Relaxed surfaces of La3Ti2N6 (I4/mmm)

Miller indices refer to the conventional cell with roughly a = 3.9 Å, c = 19.8 Å. A slab's termination, or an adsorbate's site, needn't be the most stable one. Unless it was free, the lattice is the bulk crystal's, which may come from another functional.

A (310) slab (27 La, 54 N and 18 Ti atoms), relaxed in r2SCAN:
99
Lattice="11.9862 0 0 5.4557 10.6726 0 0 0 26.9009" pbc="T T F"
La 10.586 3.076 8.113
N 6.499 8.932 8.136
N 15.226 6.897 8.543
N 4.403 0.097 8.592
Ti 5.2 7.494 8.571
Ti 8.413 9.339 8.57
La 6.576 1.121 8.66
N 8.144 3.156 8.692
La 13.481 5.439 8.675
N 9.41 1.069 8.93
N 12.611 2.402 8.992
N 6.059 5.925 9.094
N 9.307 7.786 9.116
N 8.783 2.262 9.548
Ti 6.767 4.278 9.642
La 5.533 10.63 9.689
La 3.186 1.796 9.756
N 11.036 4.589 9.834
Ti 10.57 6.503 9.837
N 5.451 2.91 9.854
N 12.345 7.227 9.867
La 14.328 8.667 9.864
N 4.883 8.209 10.31
N 7.878 10.004 10.311
Ti 12.481 3.229 10.79
N 14.035 4.359 10.82
N 7.224 0.066 10.91
La 7.435 7.425 10.903
La 10.502 9.405 10.943
Ti 8.911 0.943 11.049
La 4.275 5.606 10.959
N 7.051 4.754 11.457
N 1.163 1.476 11.619
N 10.038 6.729 11.612
N 15.681 10.312 11.571
Ti 2.418 0.003 12.225
N 4.024 0.992 12.206
La 9.437 4.308 12.206
N 14.706 7.556 12.236
La 6.154 2.328 12.255
La 12.56 6.238 12.271
Ti 4.364 8.518 12.264
N 8.839 1.879 12.702
N 11.773 3.65 12.713
N 5.703 7.069 12.72
N 8.555 8.839 12.768
La 2.459 3.012 13.348
N 4.654 4.303 13.334
Ti 6.277 5.266 13.403
La 11.333 1.067 13.45
Ti 9.858 7.542 13.497
N 11.481 8.504 13.567
La 13.677 9.795 13.552
N 7.581 3.968 14.133
N 1.841 0.256 14.199
N 10.433 5.738 14.181
N 16.349 9.158 14.188
Ti 11.772 4.289 14.637
La 3.576 6.569 14.63
La 9.981 10.479 14.646
N 6.656 1.142 14.695
Ti 8.262 2.132 14.676
N 13.416 5.251 14.665
La 6.699 8.499 14.695
N 9.517 0.659 15.282
N 12.441 2.496 15.33
N 6.098 6.078 15.289
N 9.085 8.053 15.444
Ti 1.769 1.191 15.851
La 11.861 7.201 15.942
N 3.457 2.069 15.991
La 5.634 3.402 15.957
La 8.701 5.382 15.997
N 14.087 8.448 16.081
Ti 15.641 9.579 16.111
N 8.258 2.803 16.59
N 11.253 4.598 16.591
La 13.794 4.141 17.037
N 3.79 5.58 17.034
N 10.685 9.897 17.047
La 7.494 0.338 17.145
Ti 5.566 6.305 17.064
N 5.1 8.219 17.067
La 10.603 2.177 17.212
Ti 9.369 8.529 17.259
N 7.353 10.546 17.353
N 6.829 5.021 17.785
N 10.077 6.882 17.807
N 15.511 10.405 17.909
N 1.27 1.066 17.971
La 4.104 1.014 18.241
La 14.641 7.368 18.226
N 7.992 9.651 18.209
N 6.277 2.037 18.309
Ti 7.723 3.468 18.331
Ti 10.936 5.313 18.33
N 12.896 5.91 18.358
N 9.637 3.875 18.765
La 5.55 9.732 18.788

A (107) slab (15 La, 30 N and 10 Ti atoms), relaxed in r2SCAN with the first 19 atoms held:
55
Lattice="3.9567 0 0 -1.9783 17.2136 0 0 0 27.0669" pbc="T T F"
La 1.978 0.327 11.464
N 1.978 7.943 11.787
N 1.978 13.164 12.197
La 0 3.566 12.52
Ti 1.978 6.112 12.637
N 1.978 16.12 12.87
N 0 6.352 12.963
La 0 8.962 13.167
N 0 11.572 13.372
N 1.978 1.804 13.465
Ti 1.978 11.813 13.697
La 0 14.358 13.814
N 1.978 4.76 14.138
N 1.978 9.981 14.547
La 0 0.383 14.87
Ti 1.978 2.928 14.987
N 1.978 12.936 15.22
N 0 3.169 15.313
La 0 5.779 15.517
N 0 13.096 7.856
Ti 1.978 12.599 7.978
La 0 9.768 8.151
N 1.978 0.911 8.516
La 0 15.519 8.628
N 0 4.779 8.741
N 1.978 8.43 8.797
Ti 0 0.908 9.04
La 1.978 3.624 9.05
N 1.978 11.293 9.188
N 1.978 16.332 9.693
La 0 6.545 10.118
Ti 1.978 9.269 10.448
N 0 1.854 10.635
N 0 9.735 10.582
La 0 12.235 10.893
N 0 14.824 10.959
N 1.978 4.954 11.176
Ti 1.978 14.952 11.349
N 0 8.303 15.737
Ti 1.978 8.629 15.983
La 0 11.013 16.068
N 0 15.541 16.086
N 1.978 1.25 16.35
La 1.978 14.465 17.091
N 1.978 6.927 17.244
N 1.978 3.977 17.39
N 1.978 9.799 17.406
Ti 0 16.977 17.39
La 0 2.719 17.642
N 1.978 16.791 17.866
La 0 8.042 18.314
Ti 1.978 5.469 18.445
N 0 12.599 18.371
N 0 5.707 18.975
N 0 13.371 19.201

A (107) slab (15 La, 30 N and 10 Ti atoms), relaxed in r2SCAN:
55
Lattice="3.9567 0 0 -1.9783 17.2136 0 0 0 26.9812" pbc="T T F"
N 1.978 2.922 7.868
N 1.978 11.772 8.232
Ti 0 11.306 8.349
La 1.978 8.555 8.438
N 1.978 3.806 8.653
N 1.978 16.949 8.8
La 1.978 14.194 8.964
N 0 7.106 9.163
Ti 0 16.872 9.276
La 0 2.166 9.57
N 0 9.95 9.57
N 0 15.156 10.018
La 1.978 5.524 10.636
N 1.978 0.878 10.746
Ti 0 8.058 10.741
N 1.978 8.388 10.919
La 1.978 10.98 11.139
N 1.978 13.622 11.279
N 0 3.681 11.52
Ti 0 13.699 11.632
La 1.978 16.248 11.838
N 0 6.631 12.091
N 0 11.964 12.503
La 1.978 2.324 12.898
Ti 0 4.816 13.031
N 0 14.929 13.107
N 1.978 5.032 13.335
La 1.978 7.664 13.491
N 1.978 10.296 13.646
N 0 0.399 13.874
Ti 0 10.512 13.95
La 1.978 13.004 14.083
N 0 3.364 14.478
N 0 8.697 14.89
La 0 16.294 15.143
Ti 0 1.63 15.349
N 0 11.648 15.461
N 1.978 1.706 15.702
La 1.978 4.348 15.842
N 1.978 6.94 16.062
Ti 0 7.27 16.24
N 1.978 14.45 16.235
La 1.978 9.805 16.345
N 0 0.172 16.963
N 0 5.378 17.412
La 0 13.162 17.411
Ti 1.978 15.67 17.705
N 0 8.222 17.819
La 1.978 1.134 18.017
N 0 15.593 18.181
N 1.978 11.522 18.328
La 1.978 6.773 18.543
Ti 0 4.022 18.632
N 1.978 3.556 18.749
N 1.978 12.407 19.113

A (112) slab (24 La, 48 N and 16 Ti atoms), relaxed in r2SCAN with the first 34 atoms held:
88
Lattice="10.5999 0 0 0 11.1912 0 0 0 26.4343" pbc="T T F"
La 9.861 2.798 11.415
La 9.861 8.393 11.415
Ti 1.306 0 11.975
Ti 1.306 5.596 11.975
N 7.838 1.399 12.312
N 7.838 4.197 12.312
N 7.838 6.994 12.312
N 7.838 9.792 12.312
La 2.855 2.798 12.399
La 2.855 8.393 12.399
N 3.131 0 12.474
N 3.131 5.596 12.474
La 5.53 0 13.131
N 5.253 2.798 13.055
La 5.53 5.596 13.131
N 5.253 8.393 13.055
N 0.546 1.399 13.217
N 0.546 4.197 13.217
N 0.546 6.994 13.217
N 0.546 9.792 13.217
Ti 7.079 2.798 13.554
Ti 7.079 8.393 13.554
La 9.123 0 14.114
La 9.123 5.596 14.114
Ti 0.567 2.798 14.673
Ti 0.567 8.393 14.673
N 7.1 1.399 15.01
N 7.1 4.197 15.01
N 7.1 6.994 15.01
N 7.1 9.792 15.01
La 2.116 0 15.097
La 2.116 5.596 15.097
N 2.393 2.798 15.173
N 2.393 8.393 15.173
N 0.236 2.779 8.096
N 0.236 8.375 8.096
Ti 8.991 2.803 8.374
Ti 8.991 8.399 8.374
La 10.539 0.01 8.771
La 10.539 5.605 8.771
Ti 1.851 2.791 9.351
Ti 1.851 8.387 9.351
N 8.642 1.39 9.495
N 8.663 4.226 9.498
N 8.642 6.986 9.495
N 8.663 9.821 9.498
N 3.805 2.721 9.693
N 3.805 8.317 9.693
La 3.665 0.031 9.929
La 3.665 5.627 9.929
N 1.349 1.329 10.392
N 1.392 4.281 10.367
N 1.349 6.925 10.392
N 1.392 9.876 10.367
La 6.233 2.794 10.517
La 6.233 8.389 10.517
N 5.908 5.585 10.613
N 5.908 11.18 10.613
Ti 7.777 5.593 10.904
Ti 7.777 11.189 10.904
La 4.732 2.8 15.84
N 10.429 4.297 15.782
La 4.732 8.396 15.84
N 10.429 9.893 15.782
N 4.625 5.577 15.943
N 4.625 11.173 15.943
Ti 6.564 0.003 16.103
N 10.372 1.541 16.073
Ti 6.564 5.599 16.103
N 10.372 7.136 16.073
La 8.618 2.824 16.869
La 8.618 8.419 16.869
Ti 10.436 5.361 17.371
Ti 10.436 10.956 17.371
N 1.766 5.558 17.609
N 1.766 11.154 17.609
N 8.124 0.176 17.687
La 1.532 2.767 17.731
N 8.124 5.771 17.687
La 1.532 8.362 17.731
N 3.927 2.443 17.973
N 3.927 8.039 17.973
N 7.008 0.24 18.175
N 7.008 5.835 18.175
La 4.049 0.181 18.305
La 4.049 5.777 18.305
N 10.042 3.852 18.394
N 10.042 9.448 18.394

A (001) slab (6 La, 12 N and 4 Ti atoms), relaxed in r2SCAN:
22
Lattice="3.9567 0 0 0 3.9567 0 0 0 33.888" pbc="T T F"
N 0 0 7.869
La 1.978 1.978 8.168
Ti 0 0 9.717
N 1.978 0 10.112
N 0 1.978 10.112
La 1.978 1.978 11.836
N 1.978 0 13.548
N 0 1.978 13.548
Ti 0 0 13.952
La 1.978 1.978 15.558
N 0 0 15.844
N 1.978 1.978 18.044
La 0 0 18.33
Ti 1.978 1.978 19.936
N 1.978 0 20.34
N 0 1.978 20.34
La 0 0 22.052
N 1.978 0 23.776
N 0 1.978 23.776
Ti 1.978 1.978 24.17
La 0 0 25.72
N 1.978 1.978 26.018

A (114) slab (15 La, 30 N and 10 Ti atoms), relaxed in r2SCAN:
55
Lattice="5.5956 0 0 2.7978 11.6551 0 0 0 27.4923" pbc="T T F"
Ti 5.596 7.654 8.139
N 4.915 9.614 8.063
N 6.276 9.614 8.063
La 2.798 2.134 8.326
N 5.596 2.222 8.707
La 2.798 8.992 8.991
N 4.21 6.934 9.114
N 6.981 6.934 9.114
N 2.798 4.077 9.497
La 5.596 4.393 9.571
Ti 5.596 10.589 9.853
N 2.798 0.847 10.195
Ti 2.798 5.815 10.206
La 5.596 0.764 10.525
N 4.167 9.966 10.904
N 7.025 9.966 10.904
La 5.596 7.589 11.426
N 1.406 5.5 11.634
N 4.19 5.5 11.634
N 5.596 2.799 11.869
La 2.798 3.142 11.958
Ti 2.798 9.525 12.377
Ti 5.596 4.474 12.737
La 5.596 10.839 13.131
N 4.201 8.446 13.34
N 6.99 8.446 13.34
N 2.798 11.081 13.434
La 2.798 6.282 13.746
N 2.798 1.483 14.058
N 1.394 4.119 14.152
N 4.201 4.119 14.152
La 5.596 1.726 14.361
Ti 5.596 8.09 14.755
Ti 2.798 3.039 15.115
La 2.798 9.422 15.534
N 5.596 9.765 15.623
N 4.19 7.065 15.859
N 7.001 7.065 15.859
La 5.596 4.975 16.066
N 1.429 2.598 16.588
N 4.167 2.598 16.588
La 2.798 0.145 16.967
N 5.596 0.062 17.298
Ti 2.798 6.749 17.286
Ti 5.596 1.976 17.639
La 5.596 8.171 17.921
N 2.798 8.487 17.995
N 1.386 5.63 18.379
N 4.21 5.63 18.379
La 2.798 3.573 18.502
N 5.596 10.342 18.786
La 2.798 10.43 19.167
N 4.915 2.95 19.429
N 6.276 2.95 19.429
Ti 5.596 4.91 19.353
